Relaxed point defects in KBe4P3 (P4/mmm)

Each is one defect in a periodic cell, named by the atoms that it adds and removes. Nearby atoms may have rearranged, and its site needn't be the most stable one. Unless it was free, the lattice is the bulk crystal's, which may come from another functional.

One P vacancy (Be32K8P23, charge +3), relaxed in r2SCAN+rVV10:
63
Lattice="-7.2497 -7.2497 0 7.2497 -7.2497 0 0 -7.2497 9.4546" pbc="T T T"
P -1.774 -12.689 2.135
P -1.817 -9.065 2.084
P 1.807 -9.113 2.124
P 5.431 -9.061 2.083
P -5.443 -9.014 2.125
P -1.858 -5.439 2.136
P 1.813 -5.44 2.134
Be 5.454 -10.839 3.25
Be -0.04 -16.332 3.263
Be -1.837 -14.536 3.258
Be -3.646 -12.688 3.316
Be -5.443 -10.889 3.295
Be -1.837 -10.84 3.258
Be -3.596 -9.084 3.262
Be -0.039 -9.045 3.264
Be 3.653 -9.042 3.262
Be -1.795 -7.287 3.25
Be 1.807 -7.239 3.296
Be 0.017 -5.439 3.312
Be 1.807 -14.872 3.617
Be -0.359 -12.688 3.613
Be 4 -12.688 3.633
Be 1.807 -10.505 3.616
P 0.011 -14.477 4.687
P 3.606 -14.482 4.694
P -3.615 -10.86 4.688
P 0.012 -10.899 4.688
P 3.606 -10.894 4.694
P -0.014 -7.261 4.685
P 3.635 -7.266 4.689
P -0.014 -3.615 4.685
Be 0.007 -16.358 6.139
Be -3.626 -12.688 6.101
Be -5.436 -10.871 6.116
Be -3.623 -9.106 6.144
Be 0.007 -9.018 6.139
Be 3.627 -9.021 6.145
Be 1.814 -7.255 6.117
Be -0.008 -5.438 6.097
Be -1.849 -14.498 6.151
Be 1.813 -14.484 6.183
Be 0.007 -12.688 6.173
Be 3.605 -12.688 6.171
Be -1.849 -10.879 6.152
Be 1.812 -10.891 6.184
Be 5.471 -10.875 6.152
Be -1.778 -7.252 6.152
P -1.805 -16.309 7.274
P 1.814 -16.312 7.281
P -5.442 -12.688 7.267
P -1.821 -12.689 7.282
P 1.806 -12.687 7.323
P 5.437 -12.688 7.279
P -1.805 -9.066 7.274
P 1.814 -9.063 7.282
K -0.034 -18.105 9.394
K -3.601 -14.53 9.397
K 0.003 -14.496 9.434
K 3.613 -14.492 9.428
K 0.004 -10.882 9.432
K 3.615 -10.886 9.428
K -3.6 -10.846 9.395
K -0.034 -7.273 9.394

One P vacancy (Be32K8P23, charge -1), relaxed in r2SCAN+rVV10:
63
Lattice="-7.2497 -7.2497 0 7.2497 -7.2497 0 0 -7.2497 9.4546" pbc="T T T"
K 0.004 -14.496 0.033
P -1.872 -12.675 2.137
P 1.774 -9.087 2.124
P 5.38 -9.074 2.138
P 1.775 -5.415 2.122
P -1.861 -9.049 2.181
P -1.862 -5.45 2.182
P 1.687 -12.813 2.368
P -5.559 -8.941 2.361
Be -1.825 -14.497 3.34
Be -3.669 -12.677 3.29
Be -5.486 -10.865 3.315
Be -1.844 -10.882 3.304
Be 1.763 -10.888 3.317
Be 5.406 -10.867 3.305
Be -0.015 -9.064 3.299
Be 3.581 -9.074 3.292
Be 1.82 -7.25 3.303
Be -0.014 -5.437 3.298
Be -0.177 -16.259 3.419
Be -0.186 -12.753 3.429
Be 3.572 -12.742 3.398
Be -3.676 -9.008 3.397
Be -1.853 -7.25 3.386
Be 1.436 -14.505 3.843
P 3.59 -7.25 4.646
P 0 -18.095 4.723
P -3.626 -10.875 4.723
P -0.002 -10.903 4.723
P 3.624 -10.875 4.723
P -0.001 -7.25 4.723
P 3.657 -14.501 4.8
Be -1.441 -14.494 5.603
Be 0.184 -16.245 6.016
Be -3.577 -12.741 6.049
Be 0.173 -12.741 6.026
Be 3.676 -9.006 6.048
Be 1.822 -14.501 6.106
Be -5.409 -10.867 6.141
Be -1.767 -10.885 6.131
Be 1.841 -10.882 6.14
Be 5.484 -10.862 6.129
Be 0.012 -9.063 6.147
Be -1.823 -7.249 6.143
Be 1.85 -7.248 6.06
Be 0.012 -5.436 6.147
Be 3.666 -12.676 6.154
Be -3.582 -9.073 6.156
P -1.689 -16.186 7.078
P -1.695 -12.809 7.085
P 1.87 -16.325 7.307
P -5.391 -12.7 7.267
P 1.866 -12.675 7.306
P 5.474 -12.662 7.321
P -1.775 -9.085 7.323
P 1.86 -9.048 7.264
K -3.623 -18.061 9.447
K -0.003 -18.126 9.45
K -3.625 -14.499 9.45
K -0.009 -14.5 9.414
K 3.627 -14.499 9.451
K -3.627 -10.938 9.451
K -0.003 -10.875 9.45

One Be vacancy (Be31K8P24, charge -2), relaxed in r2SCAN+rVV10:
63
Lattice="-7.2497 -7.2497 0 7.2497 -7.2497 0 0 -7.2497 9.4546" pbc="T T T"
K -3.618 -7.242 0.012
K 3.616 -7.246 0.011
K -3.619 -3.634 0.014
K 3.619 -3.632 0.015
K 0.001 -14.464 0.052
K 0 -10.915 0.058
P -1.876 -12.69 2.118
P 1.874 -12.692 2.118
P -5.446 -9.066 2.184
P -1.81 -9.062 2.181
P 1.804 -9.064 2.184
P 5.44 -9.069 2.181
P -1.758 -5.439 2.165
P 1.756 -5.439 2.166
Be -3.633 -12.693 3.218
Be 3.633 -12.696 3.218
Be -1.743 -14.43 3.276
Be 1.737 -14.429 3.281
Be 1.738 -10.952 3.28
Be -5.448 -10.883 3.329
Be -1.746 -10.949 3.278
Be 5.442 -10.883 3.328
Be -3.626 -9.067 3.348
Be 3.624 -9.067 3.348
Be -1.808 -7.245 3.327
Be 1.802 -7.245 3.328
Be -0.002 -16.299 3.368
Be -0.002 -9.086 3.367
Be 0 -5.442 3.375
P -0.002 -18.137 4.748
P -0.002 -14.533 4.745
P -3.629 -10.883 4.726
P 3.629 -10.883 4.726
P -0.001 -10.848 4.745
P -3.621 -7.247 4.725
P -0.002 -7.245 4.747
P 3.621 -7.247 4.726
Be -0.002 -12.69 6.039
Be -0.002 -16.265 6.099
Be -1.79 -14.508 6.125
Be 1.796 -14.507 6.122
Be -3.623 -12.691 6.114
Be 3.618 -12.69 6.115
Be -5.423 -10.874 6.142
Be -1.79 -10.87 6.124
Be 1.797 -10.869 6.123
Be 5.429 -10.875 6.144
Be -3.625 -9.066 6.116
Be -0.002 -9.116 6.099
Be 3.625 -9.067 6.116
Be -1.82 -7.254 6.143
Be 1.827 -7.254 6.141
Be -0.004 -5.442 6.131
P -1.817 -16.319 7.302
P 1.82 -16.317 7.3
P -5.436 -12.689 7.297
P -1.801 -12.689 7.278
P 1.801 -12.688 7.277
P 5.433 -12.69 7.299
P -1.818 -9.06 7.302
P 1.819 -9.06 7.301
K 0.002 -14.512 9.443
K 0 -10.867 9.446

One interstitial K atom (Be32K9P24, charge +1), loosely relaxed in r2SCAN+rVV10:
65
Lattice="-7.2497 -7.2497 0 7.2497 -7.2497 0 0 -7.2497 9.4546" pbc="T T T"
K -3.631 -10.863 -0.001
K 0.002 -10.854 0.001
K 3.618 -10.854 0.001
K -5.357 -7.228 -0.001
K 0.001 -3.614 -0.001
P -1.847 -12.653 2.189
P 1.804 -12.621 2.231
P -5.445 -9.092 2.23
P -1.783 -9.066 2.191
P 5.402 -9.058 2.186
P 1.811 -9.042 2.177
P -1.784 -5.397 2.193
P 1.811 -5.421 2.178
Be -0.03 -16.294 3.346
Be -1.837 -14.481 3.321
Be 1.803 -14.481 3.34
Be -0.03 -12.667 3.349
Be 3.645 -12.667 3.346
Be -1.819 -10.859 3.335
Be 5.431 -10.851 3.333
Be -3.605 -9.046 3.344
Be -1.803 -7.231 3.319
Be 1.807 -7.232 3.324
Be -3.642 -12.669 3.352
Be -5.444 -10.891 3.355
Be 1.805 -10.821 3.356
Be 0.015 -9.045 3.351
Be 3.608 -9.044 3.35
Be 0.016 -5.418 3.352
P -0.011 -18.106 4.726
P -3.624 -14.482 4.734
P -0.007 -14.482 4.72
P 3.627 -14.482 4.718
P -3.621 -10.856 4.726
P -0.011 -10.856 4.727
P 3.629 -10.856 4.726
P -0.008 -7.232 4.732
Be 0.016 -16.294 6.1
Be -1.795 -14.481 6.13
Be 1.814 -14.48 6.127
Be -3.606 -12.669 6.107
Be 0.015 -12.669 6.099
Be 3.607 -12.669 6.099
Be -1.813 -10.852 6.119
Be 1.812 -10.889 6.096
Be 5.437 -10.859 6.117
Be -5.439 -10.82 6.096
Be -3.641 -9.044 6.102
Be -0.03 -9.045 6.105
Be 3.645 -9.045 6.107
Be -1.829 -7.232 6.133
Be 1.811 -7.229 6.113
Be -0.03 -5.418 6.103
P -5.444 -12.618 7.223
P 1.807 -9.091 7.221
P -1.781 -16.314 7.26
P 1.813 -16.29 7.273
P 1.813 -12.67 7.273
P 5.404 -12.652 7.263
P -1.782 -12.648 7.259
P -1.845 -9.06 7.266
K -2.687 -14.479 9.452
K 0.239 -14.482 9.453
K 3.436 -14.478 9.452
K 6.419 -14.494 9.453

P in place of one Be atom (Be31K8P25, charge +3), loosely relaxed in r2SCAN+rVV10:
64
Lattice="-7.2497 -7.2497 0 7.2497 -7.2497 0 0 -7.2497 9.4546" pbc="T T T"
K -0.001 -7.234 0.006
K -0.001 -3.638 0.001
P -5.431 -9.067 2.113
P -1.825 -9.054 2.106
P 1.822 -9.055 2.108
P 5.427 -9.067 2.111
P -1.767 -12.686 2.194
P 1.771 -12.686 2.195
P -1.868 -5.435 2.155
P 1.864 -5.435 2.155
Be -0.002 -16.293 3.263
Be -1.936 -14.615 3.317
Be 1.932 -14.614 3.323
Be -5.435 -10.862 3.288
Be 5.437 -10.863 3.287
Be -1.928 -10.756 3.314
Be 1.926 -10.758 3.318
Be -3.626 -9.061 3.286
Be -0.002 -9.088 3.25
Be 3.623 -9.064 3.286
Be -1.813 -7.257 3.283
Be 1.815 -7.258 3.284
Be -0.002 -5.441 3.315
P 0 -12.696 3.407
Be -3.669 -12.688 3.458
Be 3.67 -12.688 3.463
P 0.002 -14.454 4.696
P -3.626 -10.862 4.722
P 0.001 -10.941 4.685
P 3.629 -10.86 4.724
P -3.619 -7.268 4.723
P 0.001 -7.288 4.697
P 3.623 -7.266 4.722
P 0.002 -3.61 4.703
Be -1.816 -14.472 6.131
Be 1.826 -14.471 6.131
Be -3.625 -12.688 6.121
Be 3.631 -12.687 6.121
Be -5.431 -10.876 6.131
Be -1.812 -10.9 6.125
Be 1.82 -10.9 6.126
Be 5.441 -10.875 6.131
Be -3.622 -9.064 6.122
Be 3.626 -9.064 6.122
Be -1.808 -7.249 6.13
Be 1.816 -7.247 6.129
Be 0.004 -5.438 6.11
Be 0.001 -16.509 6.244
Be 0.003 -12.701 6.324
Be 0.001 -8.862 6.254
P -1.807 -16.291 7.275
P 1.813 -16.292 7.273
P -5.435 -12.687 7.279
P -1.838 -12.685 7.316
P 1.844 -12.684 7.317
P 5.441 -12.688 7.278
P -1.807 -9.083 7.276
P 1.813 -9.08 7.274
K 0.001 -18.094 9.404
K -3.622 -14.519 9.419
K 3.626 -14.521 9.419
K -3.622 -10.858 9.418
K 3.623 -10.855 9.419
K 0 -7.278 9.412

P in place of one Be atom (Be31K8P25, charge +1), loosely relaxed in r2SCAN+rVV10:
64
Lattice="-7.2497 -7.2497 0 7.2497 -7.2497 0 0 -7.2497 9.4546" pbc="T T T"
K 0.001 -10.903 0.013
P -5.382 -9.126 2.023
P 5.389 -9.118 2.028
P -1.811 -9.037 2.077
P 1.817 -9.035 2.074
P -1.877 -5.439 2.192
P 1.873 -5.44 2.194
P -1.668 -12.695 2.405
P 1.665 -12.698 2.403
Be 0.007 -16.47 3.117
Be -3.603 -9.082 3.235
Be 3.61 -9.08 3.234
Be 0.005 -8.912 3.223
Be -1.879 -14.703 3.328
Be 1.874 -14.714 3.321
Be -5.405 -10.858 3.294
Be 5.403 -10.856 3.294
Be -1.83 -7.271 3.299
Be 1.829 -7.273 3.302
Be -1.785 -10.707 3.396
Be 1.781 -10.704 3.39
Be -0.005 -5.412 3.387
Be -3.617 -12.694 3.489
Be 3.612 -12.696 3.49
P 0 -12.924 3.828
P 0.003 -14.98 4.601
P 0.002 -18.098 4.71
P -3.628 -10.818 4.724
P 3.63 -10.821 4.724
P -3.627 -7.31 4.724
P 3.627 -7.309 4.725
P 0.004 -7.196 4.708
P 0.002 -10.451 4.753
Be 0.003 -12.327 5.922
Be 0.004 -5.417 6.034
Be -1.738 -14.609 6.083
Be 1.748 -14.601 6.085
Be -3.609 -12.674 6.069
Be 3.611 -12.675 6.068
Be -5.421 -10.854 6.135
Be 5.431 -10.854 6.131
Be -1.793 -10.784 6.11
Be 1.805 -10.787 6.111
Be -1.814 -7.266 6.135
Be 1.824 -7.262 6.136
Be -3.628 -9.054 6.196
Be 3.625 -9.054 6.198
Be -0.002 -8.875 6.206
Be -0.002 -16.472 6.293
P -1.731 -12.707 7.108
P 1.737 -12.704 7.113
P -5.425 -12.682 7.247
P 5.432 -12.683 7.243
P -1.822 -9.032 7.349
P 1.823 -9.03 7.349
P -1.82 -16.335 7.359
P 1.819 -16.334 7.358
K -0.001 -21.732 9.446
K -3.6 -14.459 9.417
K 3.605 -14.452 9.413
K -0.001 -14.438 9.413
K -3.616 -10.926 9.405
K -0.001 -10.937 9.404
K 3.624 -10.934 9.401

Be in place of one K atom (Be33K7P24, charge +1), relaxed in r2SCAN+rVV10:
64
Lattice="-7.2497 -7.2497 0 7.2497 -7.2497 0 0 -7.2497 9.4546" pbc="T T T"
P 1.737 -12.752 2.012
P -5.446 -9.106 2.148
P 1.789 -9.049 2.125
P -1.799 -5.466 2.134
P 1.794 -5.454 2.118
P -1.865 -12.698 2.161
P 5.418 -9.084 2.22
P -1.849 -9.104 2.254
Be 3.644 -12.735 3.243
Be 1.762 -10.852 3.214
Be 0.001 -16.336 3.327
Be 1.766 -14.579 3.267
Be -1.843 -14.504 3.323
Be -3.675 -12.71 3.313
Be -0.08 -12.73 3.287
Be -5.457 -10.918 3.29
Be 5.411 -10.914 3.33
Be -0.001 -9.092 3.347
Be 3.585 -9.096 3.339
Be -1.836 -7.258 3.34
Be 1.789 -7.239 3.287
Be 0.015 -5.463 3.308
Be -1.854 -10.933 3.375
Be -3.685 -9.099 3.377
P 3.539 -10.961 4.649
P 0.006 -14.504 4.695
P 3.556 -14.493 4.687
P 0.02 -10.942 4.682
P 0.007 -7.256 4.745
P -3.709 -10.954 4.794
P 3.558 -7.246 4.756
P 0.02 -3.692 4.754
Be 0.005 -16.34 6.092
Be -1.832 -14.498 6.095
Be 0.012 -12.714 6.133
Be 3.571 -12.715 6.129
Be -1.835 -10.906 6.103
Be 5.405 -10.925 6.075
Be -3.661 -9.097 6.105
Be 0.007 -9.091 6.112
Be 3.569 -9.103 6.063
Be -1.833 -7.25 6.125
Be 1.792 -14.496 6.156
Be -3.61 -12.734 6.201
Be -5.476 -10.855 6.219
Be 1.796 -10.928 6.15
Be 1.777 -7.341 6.17
Be -0.08 -5.481 6.151
P -1.844 -16.34 7.185
P -1.825 -9.079 7.221
P 1.793 -16.306 7.318
P -1.799 -12.707 7.3
P 1.793 -12.71 7.325
P 5.389 -12.694 7.286
P 1.808 -9.116 7.293
P -5.504 -12.758 7.417
K -0.248 -17.893 9.446
K -3.398 -14.738 9.445
K 3.826 -14.538 9.45
K 0.066 -14.435 9.447
Be -5.816 -13.063 9.438
K 3.558 -10.946 9.448
K -0.035 -10.677 9.446
K -3.5 -10.758 9.451
